Relaxed structures from a DFT study of the aqueous half-reaction [MoF2(OH)2(H2O)2] + e⁻ ⇌ [MoF2(OH)2(H2O)2]⁻

They can include metastable forms and fragments. Learned potentials proposed many of the starting structures.

A dissolved species (2 F, 6 H, 1 Mo and 4 O atoms, charge -1, quartet), relaxed in B3LYP-D4 in a continuum of water:
13
pbc="F F F"
Mo -0.23 -0.552 0.329
F -0.025 -2.569 0.502
F -2.296 -0.706 0.476
O -0.493 1.655 0.041
O -0.12 -0.197 2.35
O 1.827 -0.388 0.04
O -0.462 -0.861 -1.908
H 0.017 2.057 -0.682
H -0.284 2.182 0.831
H 0.796 -0.108 2.652
H 2.161 0.516 0.134
H -1.211 -0.41 -2.331
H 0.319 -0.619 -2.433

A dissolved species (2 F, 6 H, 1 Mo and 4 O atoms, charge -1, quartet), relaxed in B3LYP-D4 in a continuum of water:
13
pbc="F F F"
Mo -0.194 -0.545 0.39
F 0.008 -2.565 0.509
F -2.263 -0.674 0.501
O -0.45 1.673 0.161
O -0.099 -0.287 2.43
O 1.865 -0.368 0.127
O -0.39 -0.776 -1.861
H -1.068 1.949 -0.536
H 0.371 2.163 -0.017
H 0.813 -0.305 2.755
H 2.186 0.544 0.179
H -1.159 -0.348 -2.273
H 0.381 -0.461 -2.363

A dissolved species (2 F, 6 H, 1 Mo and 4 O atoms, charge -1, quartet), relaxed in B3LYP-D4 in a continuum of water:
13
pbc="F F F"
Mo 0.456 -0.495 -0.168
F 2.348 0.036 0.498
F 1.215 -1.478 -1.779
O 0.502 -2.168 1.03
O -1.471 -0.863 -0.869
O 0.472 1.4 -1.42
O -0.378 0.667 1.562
H -0.242 -2.763 0.852
H -2.167 -0.614 -0.243
H -0.407 1.756 -1.633
H 0.976 2.149 -1.063
H -1.334 0.837 1.515
H 0.03 1.536 1.719

A dissolved species (2 F, 6 H, 1 Mo and 4 O atoms, charge -1, quartet), relaxed in B3LYP-D4 in a continuum of water:
13
pbc="F F F"
Mo -0.135 0.17 -0.747
F -1.481 -0.496 -2.117
F 0.719 1.459 -2.064
O -1.078 -1.203 0.748
O 1.139 -1.416 -1.279
O -1.382 1.73 -0.089
O 1.36 0.842 0.774
H 1.039 1.549 1.359
H 2.034 -1.332 -0.917
H -2.122 1.435 0.461
H -0.607 -2.046 0.863
H -1.191 -0.843 1.643
H 1.707 0.152 1.365

A dissolved species (2 F, 6 H, 1 Mo and 4 O atoms, charge -1, quartet), relaxed in B3LYP-D4 in a continuum of water:
13
pbc="F F F"
Mo -0.516 -0.183 -0.325
F -1.397 -0.672 -2.092
F -1.138 -1.961 0.551
O 0.553 0.34 1.575
O 0.245 1.537 -1.221
O 1.33 -1.301 -1.03
O -2.176 0.771 0.424
H 0.652 2.149 -0.591
H -0.009 0.799 2.222
H -2.252 1.678 0.093
H 1.653 -2.007 -0.446
H 0.949 -0.404 2.059
H 2.104 -0.745 -1.219

A dissolved species with 12 outer waters (2 F, 30 H, 1 Mo and 16 O atoms, charge -1, quartet), relaxed in B3LYP-D4 in a continuum of water:
49
pbc="F F F"
Mo -0.204 -0.516 -0.159
F 0.788 -2.3 -0.372
F -2.011 -1.582 -0.118
O -1.297 1.354 0.006
O -0.103 -0.632 1.918
O 1.575 0.599 -0.264
O -0.489 -0.405 -2.346
H -1.675 1.721 -0.821
H -0.963 2.077 0.599
H 0.654 -0.139 2.273
H 1.414 1.416 -0.761
H -1.182 0.256 -2.583
H 0.31 -0.229 -2.918
O -2.009 0.897 3.055
H -1.358 0.264 2.638
H -1.604 1.764 2.865
O 3.154 -3.062 -1.185
H 3.031 -3.628 -1.962
H 2.237 -2.832 -0.884
O -0.186 -2.978 3.121
H -0.139 -2.07 2.689
H -0.534 -2.817 4.01
O 3.486 -0.382 -1.798
H 2.794 -0.026 -1.158
H 3.488 -1.355 -1.638
O 1.714 -0.085 -3.842
H 2.437 -0.174 -3.165
H 1.821 0.803 -4.214
O 5.905 0.816 -1.351
H 5.034 0.38 -1.528
H 6.122 1.274 -2.177
O -0.359 2.997 1.905
H -0.238 3.952 1.792
H 0.548 2.616 2.043
O -4.137 -0.151 -0.826
H -3.385 -0.752 -0.603
H -4.282 0.338 0.018
O -2.563 1.388 -2.391
H -3.272 0.878 -1.913
H -3.006 1.952 -3.042
O 1.949 1.602 2.135
H 2.828 1.996 2.235
H 1.915 1.221 1.201
O -4.385 1.074 1.671
H -4.552 2.027 1.62
H -3.52 0.995 2.152
O -2.137 -3.856 1.313
H -2.136 -3.049 0.751
H -1.474 -3.642 2.008

A dissolved species with 12 outer waters (2 F, 30 H, 1 Mo and 16 O atoms, charge -1, quartet), relaxed in B3LYP-D4 in a continuum of water:
49
pbc="F F F"
Mo -0.552 -0.44 0.674
F -0.094 -2.437 0.763
F -2.609 -0.842 0.914
O -1.11 1.671 0.476
O -0.26 -0.177 2.729
O 1.48 -0.055 0.384
O -0.943 -0.595 -1.499
H -0.666 2.096 -0.311
H -0.793 2.176 1.262
H 0.598 -0.559 2.988
H 1.705 0.893 0.453
H -1.858 -0.278 -1.707
H -0.299 -0.112 -2.091
O -0.487 -2.964 -2.982
H 0.272 -3.266 -2.426
H -0.824 -2.204 -2.462
O 1.523 -3.439 -1.127
H 2.07 -2.654 -1.356
H 0.951 -3.116 -0.391
O -3.584 -0.023 -1.425
H -3.804 0.919 -1.376
H -3.405 -0.293 -0.492
O 2.016 2.779 0.723
H 1.459 2.792 1.534
H 2.89 3.099 0.991
O 2.722 -0.976 -1.668
H 2.285 -0.601 -0.824
H 3.669 -0.785 -1.591
O 0.322 2.772 -1.507
H 1.075 2.853 -0.883
H 0.561 2.041 -2.115
O 2.589 -1.126 2.572
H 3.184 -0.46 2.948
H 2.244 -0.714 1.727
O 0.356 -1.354 -5.052
H -0.415 -1.21 -5.621
H 0.053 -2.006 -4.369
O 0.918 0.5 -3.085
H 0.708 -0.02 -3.898
H 1.681 0.02 -2.676
O -3.943 0.478 2.849
H -3.492 0.011 2.111
H -3.323 0.354 3.601
O 0.17 2.43 2.752
H -0.174 2.885 3.534
H 0.035 1.442 2.897
O -1.952 -0.065 4.754
H -1.28 -0.126 4.01
H -1.668 0.691 5.29
